Relaxed surfaces of ZrSc4Au5 (P4/m)

Miller indices refer to the conventional cell with roughly a = 7.6 Å, c = 3.4 Å. A slab's termination, or an adsorbate's site, needn't be the most stable one. Unless it was free, the lattice is the bulk crystal's, which may come from another functional.

A (130) slab (30 Au, 24 Sc and 6 Zr atoms), relaxed in r2SCAN:
60
Lattice="3.3788 0 0 0 23.9891 0 0 0 27.4514" pbc="T T F"
Sc 0 2.395 7.641
Zr 0 11.966 7.609
Sc 0 16.817 7.596
Sc 0 7.132 7.744
Sc 0 21.676 7.685
Au 1.689 9.521 7.914
Au 1.689 14.4 7.872
Au 1.689 19.24 7.87
Au 1.689 0.036 7.971
Au 1.689 4.786 7.961
Au 1.689 16.762 9.824
Au 1.689 2.411 9.911
Au 1.689 11.925 9.944
Au 1.689 21.691 9.956
Au 1.689 7.127 10.11
Sc 0 9.563 10.138
Sc 0 14.414 10.109
Sc 0 4.748 10.226
Zr 0 19.215 10.159
Sc 0 0.084 10.263
Sc 0 12.129 12.429
Sc 0 16.839 12.399
Zr 0 2.389 12.522
Au 1.689 5.032 12.545
Au 1.689 9.838 12.465
Sc 0 21.529 12.481
Sc 0 7.359 12.602
Au 1.689 14.503 12.619
Au 1.689 19.183 12.723
Au 1.689 23.866 12.726
Au 1.689 12.117 14.726
Au 1.689 16.8 14.729
Sc 0 4.634 14.849
Au 1.689 21.481 14.832
Au 1.689 6.961 14.905
Zr 0 9.605 14.93
Au 1.689 2.156 14.986
Sc 0 14.454 14.971
Sc 0 23.854 15.023
Sc 0 19.144 15.053
Sc 0 7.246 17.225
Sc 0 11.911 17.189
Sc 0 2.432 17.314
Au 1.689 4.867 17.341
Zr 0 16.768 17.292
Sc 0 21.569 17.343
Au 1.689 0.069 17.508
Au 1.689 9.584 17.541
Au 1.689 14.293 17.496
Au 1.689 19.221 17.629
Au 1.689 2.474 19.538
Au 1.689 7.208 19.49
Au 1.689 11.958 19.48
Au 1.689 16.743 19.582
Au 1.689 21.584 19.58
Sc 0 4.862 19.707
Zr 0 0.028 19.843
Sc 0 9.6 19.811
Sc 0 14.307 19.767
Sc 0 19.167 19.857

A (132) slab (40 Au, 32 Sc and 8 Zr atoms), relaxed in r2SCAN with the first 40 atoms held:
80
Lattice="11.2477 0 0 -2.03 12.5156 0 0 0 24.9318" pbc="T T F"
Au 5.523 9.279 10.263
Sc 4.015 11.729 10.303
Au 4.802 1.782 10.369
Sc 2.981 4.018 10.423
Au 1.564 6.639 10.394
Zr 7.188 6.639 10.394
Sc 0.146 9.26 10.365
Au -1.674 11.496 10.419
Sc 10.36 1.549 10.485
Au 8.853 3.999 10.526
Au 0.406 3.851 11.644
Sc 6.278 3.832 11.746
Sc 10.147 6.301 11.684
Zr 2.071 1.211 11.775
Au 7.695 1.211 11.775
Au 4.457 6.068 11.8
Au 8.903 8.87 11.75
Sc 7.083 11.105 11.805
Sc 3.214 8.636 11.866
Au 1.707 11.087 11.907
Au 4.508 10.938 13.025
Sc 5.03 0.873 13.065
Au 3.787 3.442 13.132
Sc -0.869 10.92 13.127
Au 10.589 0.64 13.182
Sc 9.345 3.208 13.248
Sc 1.966 5.677 13.186
Au 0.549 8.299 13.157
Zr 6.173 8.299 13.157
Au 7.838 5.659 13.288
Au -0.609 5.51 14.406
Sc 9.132 7.961 14.447
Zr 1.056 2.871 14.538
Au 6.68 2.871 14.538
Sc 5.263 5.492 14.508
Au 7.888 10.529 14.513
Sc 8.098 0.249 14.567
Au 3.442 7.727 14.563
Sc 2.199 10.296 14.629
Au 2.722 0.231 14.669
Sc 5.07 10.125 7.644
Sc 4.025 2.5 7.658
Sc 1.178 7.601 7.69
Au 6.541 7.613 7.7
Sc 9.15 12.49 7.737
Au 5.471 0.014 7.796
Au 9.763 2.538 7.936
Au 2.599 5.021 7.9
Au -0.472 10.069 7.879
Zr 8.106 5.154 7.971
Au 1.492 2.07 8.648
Sc 7.261 1.972 8.913
Sc 0.034 4.598 8.91
Au 9.998 7.073 8.863
Au 5.61 4.335 8.972
Sc 8.225 9.391 8.966
Sc 4.228 6.965 9.055
Au 2.72 9.449 9.054
Au 6.741 11.898 9.067
Zr 0.933 12.225 9.158
Zr 5.281 9.8 15.774
Au 5.524 0.061 15.877
Sc 4.016 2.544 15.877
Au -0.527 10.127 15.865
Sc 0.019 0.118 15.966
Sc 8.21 4.911 16.022
Au 2.634 5.174 15.96
Sc 0.983 7.538 16.019
Au 9.493 2.436 16.069
Au 6.752 7.44 16.284
Zr 0.138 4.355 16.961
Au 5.645 4.488 17.031
Au 9.729 6.971 16.995
Au 2.773 9.495 17.136
Au 6.686 11.956 17.053
Au 1.703 1.896 17.232
Sc 7.066 1.909 17.242
Sc 8.311 9.535 17.195
Sc 4.219 7.009 17.273
Sc 1.144 11.9 17.288

A (120) slab (40 Au, 32 Sc and 8 Zr atoms), relaxed in r2SCAN with the first 28 atoms held:
80
Lattice="3.3788 0 0 0 33.9257 0 0 0 28.5238" pbc="T T F"
Au 1.689 5.987 12.058
Au 1.689 22.95 12.058
Sc 0 8.292 12.395
Au 1.689 10.592 12.442
Sc 0 25.255 12.395
Au 1.689 27.555 12.442
Sc 0 12.819 13.15
Sc 0 29.782 13.15
Au 1.689 15.267 13.34
Au 1.689 32.229 13.34
Sc 0 0.751 13.53
Sc 0 17.714 13.53
Au 1.689 2.978 14.239
Au 1.689 19.941 14.239
Sc 0 5.279 14.285
Sc 0 22.241 14.285
Au 1.689 7.583 14.622
Au 1.689 24.546 14.622
Zr 0 10.178 15.036
Zr 0 27.141 15.036
Au 1.689 12.772 15.451
Au 1.689 29.735 15.451
Au 1.689 0.415 15.834
Sc 0 15.077 15.788
Au 1.689 17.377 15.834
Sc 0 32.04 15.788
Sc 0 2.641 16.543
Sc 0 19.604 16.543
Sc 0 8.997 7.719
Sc 0 25.96 7.719
Au 1.689 11.25 8.033
Au 1.689 28.213 8.033
Zr 0 13.633 8.239
Zr 0 30.596 8.239
Au 1.689 15.925 8.778
Au 1.689 32.887 8.778
Sc 0 1.318 8.861
Sc 0 18.28 8.861
Au 1.689 3.61 9.396
Au 1.689 20.573 9.396
Sc 0 5.976 9.701
Sc 0 22.938 9.701
Au 1.689 8.266 9.82
Au 1.689 25.229 9.82
Sc 0 10.884 10.241
Sc 0 27.847 10.241
Au 1.689 13.186 10.675
Au 1.689 30.149 10.675
Sc 0 15.534 11.016
Sc 0 32.497 11.016
Au 1.689 0.902 11.103
Au 1.689 17.865 11.103
Zr 0 3.383 11.688
Zr 0 20.346 11.688
Au 1.689 5.069 16.765
Au 1.689 22.031 16.765
Sc 0 7.476 16.939
Sc 0 24.439 16.939
Au 1.689 9.691 17.622
Sc 0 12.033 17.621
Au 1.689 26.654 17.622
Sc 0 28.995 17.621
Au 1.689 14.36 18.04
Au 1.689 31.323 18.04
Zr 0 16.938 18.569
Zr 0 33.901 18.569
Au 1.689 2.423 18.741
Au 1.689 19.385 18.741
Sc 0 4.797 19.144
Sc 0 21.76 19.144
Au 1.689 7.099 19.193
Au 1.689 24.062 19.193
Sc 0 9.364 19.873
Au 1.689 11.757 19.882
Sc 0 26.327 19.873
Au 1.689 28.72 19.882
Sc 0 14.036 20.346
Sc 0 30.999 20.346
Au 1.689 16.28 20.777
Au 1.689 33.243 20.777

A (100) slab (20 Au, 16 Sc and 4 Zr atoms), relaxed in r2SCAN:
40
Lattice="3.3788 0 0 0 15.172 0 0 0 30.172" pbc="T T F"
Au 1.689 11.111 7.656
Sc 0 1.162 8.51
Sc 0 8.999 8.46
Au 1.689 14.226 9.165
Au 1.689 6.933 9.287
Sc 0 4.647 9.516
Sc 0 12.041 9.71
Au 1.689 2.551 10.177
Au 1.689 9.844 10.772
Zr 0 0.009 11.338
Zr 0 7.544 11.517
Au 1.689 5.087 11.82
Au 1.689 12.731 11.912
Sc 0 2.889 12.627
Sc 0 10.672 12.977
Au 1.689 0.795 13.777
Au 1.689 8.543 13.795
Sc 0 6.036 14.136
Sc 0 13.666 14.22
Au 1.689 3.753 14.889
Au 1.689 11.418 15.283
Sc 0 1.505 15.953
Sc 0 9.135 16.039
Au 1.689 6.628 16.38
Au 1.689 14.375 16.396
Sc 0 4.497 17.196
Sc 0 12.282 17.546
Au 1.689 2.44 18.262
Au 1.689 10.084 18.355
Zr 0 7.626 18.659
Zr 0 15.161 18.835
Au 1.689 5.326 19.402
Au 1.689 12.619 19.997
Sc 0 3.129 20.464
Sc 0 10.524 20.658
Au 1.689 8.238 20.888
Au 1.689 0.945 21.008
Sc 0 6.171 21.713
Sc 0 14.009 21.663
Au 1.689 4.059 22.519

A (111) slab (40 Au, 32 Sc and 8 Zr atoms), relaxed in r2SCAN with the first 30 atoms held:
80
Lattice="10.7282 0 0 0 12.6791 0 0 0 26.4357" pbc="T T F"
Au 2.331 5.529 11.141
Au 7.695 11.869 11.141
Sc 6.318 1.688 11.565
Sc 0.954 8.027 11.565
Au 5.364 4.502 11.788
Au 0 10.842 11.788
Sc 9.774 0.977 12.012
Sc 4.41 7.316 12.012
Au 8.398 3.475 12.435
Au 3.034 9.815 12.435
Sc 7.626 6.21 12.709
Sc 2.262 12.549 12.709
Au 1.214 2.53 13.03
Au 6.578 8.87 13.03
Zr 0 5.402 13.218
Zr 5.364 11.742 13.218
Au 4.15 1.935 13.405
Au 9.514 8.275 13.405
Sc 3.102 4.595 13.726
Sc 8.466 10.935 13.726
Au 7.695 0.99 14
Au 2.331 7.33 14
Sc 6.318 3.488 14.423
Sc 0.954 9.828 14.423
Au 5.364 6.303 14.647
Au 0 12.642 14.647
Sc 9.774 2.778 14.871
Sc 4.41 9.117 14.871
Au 8.398 5.276 15.294
Au 3.034 11.615 15.294
Au 9.658 4.705 7.882
Au 4.296 11.268 8.013
Sc 3.069 1.078 8.09
Sc 8.542 7.37 8.108
Zr 5.247 8.651 8.129
Au 2.149 3.722 8.511
Au 7.61 10.08 8.544
Sc 6.447 0.118 8.63
Sc 0.973 6.35 8.716
Au 5.229 2.688 9.149
Sc 4.338 5.442 9.162
Au 10.636 9.037 9.165
Sc 9.779 11.846 9.157
Au 3.039 7.986 9.585
Au 8.528 1.723 9.659
Sc 7.548 4.376 9.738
Sc 2.176 10.732 9.75
Au 6.563 6.958 9.968
Au 1.182 0.726 10.116
Zr 10.674 3.654 10.385
Au 4.151 0.192 10.519
Au 9.494 6.467 10.624
Zr 5.334 10.16 10.577
Sc 3.074 2.802 10.917
Sc 8.476 9.101 10.923
Sc 2.289 1.663 15.519
Sc 7.616 8.043 15.513
Au 6.598 10.677 15.811
Au 1.214 4.272 15.918
Zr 0.031 6.983 15.858
Zr 5.418 0.811 16.05
Au 4.184 3.737 16.32
Au 9.529 10.188 16.467
Sc 8.545 0.09 16.698
Sc 3.19 6.412 16.685
Au 7.562 2.742 16.777
Au 2.326 9.158 16.849
Au 0.135 1.777 17.287
Sc 6.313 5.298 17.28
Au 5.457 8.107 17.271
Sc 1.027 11.703 17.274
Sc 4.391 10.793 17.72
Sc 9.645 4.347 17.806
Au 3.218 0.743 17.924
Au 8.481 7.064 17.892
Sc 2.296 3.386 18.346
Zr 0.116 8.492 18.305
Sc 7.55 9.776 18.327
Au 1.07 5.875 18.423
Au 6.433 12.442 18.552

A (101) slab (40 Au, 32 Sc and 8 Zr atoms), relaxed in r2SCAN:
80
Lattice="11.2477 0 0 1.015 11.2018 0 0 0 26.7034" pbc="T T F"
Sc 3.988 1.674 7.65
Sc 10.119 7.275 7.65
Au 9.869 1.367 7.655
Au 4.753 6.968 7.655
Sc 7.354 0.212 8.104
Sc 2.237 5.813 8.104
Au 1.552 0.415 8.426
Au 7.683 6.016 8.426
Au 10.861 4.802 8.872
Au 5.744 10.403 8.872
Au 2.431 3.309 9.123
Zr 5.107 4.574 9.127
Au 8.563 8.91 9.123
Zr 11.239 10.175 9.127
Sc 8.307 3.418 9.194
Sc 3.19 9.019 9.194
Au 5.9 1.95 9.56
Au 0.783 7.551 9.56
Sc 11.222 2.106 9.935
Sc 6.106 7.707 9.935
Sc 3.252 0.891 10.628
Au 8.534 0.956 10.643
Sc 9.384 6.492 10.628
Au 3.418 6.557 10.643
Sc 1.145 4.968 11.201
Sc 7.276 10.569 11.201
Au 6.918 5.194 11.281
Au 1.802 10.795 11.281
Zr 4.081 3.75 11.838
Au 9.655 3.753 11.814
Au 4.539 9.354 11.814
Zr 10.213 9.35 11.838
Sc 6.979 2.573 12.324
Sc 1.862 8.174 12.324
Au 1.44 2.346 12.379
Au 7.571 7.947 12.379
Sc 10.169 1.075 12.932
Sc 5.053 6.675 12.932
Au 4.703 0.886 13.104
Au 10.834 6.487 13.104
Au 7.601 0.079 13.6
Au 2.485 5.68 13.6
Sc 8.266 5.491 13.771
Sc 3.15 11.092 13.771
Au 5.748 4.22 14.324
Au 11.879 9.821 14.324
Sc 11.457 3.993 14.379
Sc 6.34 9.594 14.379
Zr 3.107 2.816 14.866
Au 8.78 2.813 14.889
Au 3.664 8.414 14.889
Zr 9.238 8.417 14.866
Au 0.27 1.371 15.422
Au 6.401 6.972 15.422
Sc 6.043 1.598 15.502
Sc 0.927 7.199 15.502
Au 3.77 0.009 16.061
Sc 9.052 0.074 16.075
Au 9.901 5.61 16.061
Sc 3.935 5.675 16.075
Sc 7.214 4.46 16.769
Sc 2.097 10.061 16.769
Au 1.288 4.616 17.143
Au 7.42 10.217 17.143
Sc 10.129 3.148 17.509
Sc 5.013 8.749 17.509
Zr 2.08 1.992 17.576
Au 4.757 3.257 17.58
Zr 8.212 7.593 17.576
Au 10.888 8.858 17.58
Au 7.575 1.764 17.832
Au 2.458 7.365 17.832
Au 10.752 0.55 18.277
Au 5.636 6.151 18.277
Sc 4.95 0.753 18.6
Sc 11.082 6.354 18.6
Au 8.566 5.199 19.049
Au 3.45 10.799 19.049
Sc 3.2 4.892 19.053
Sc 9.331 10.493 19.053
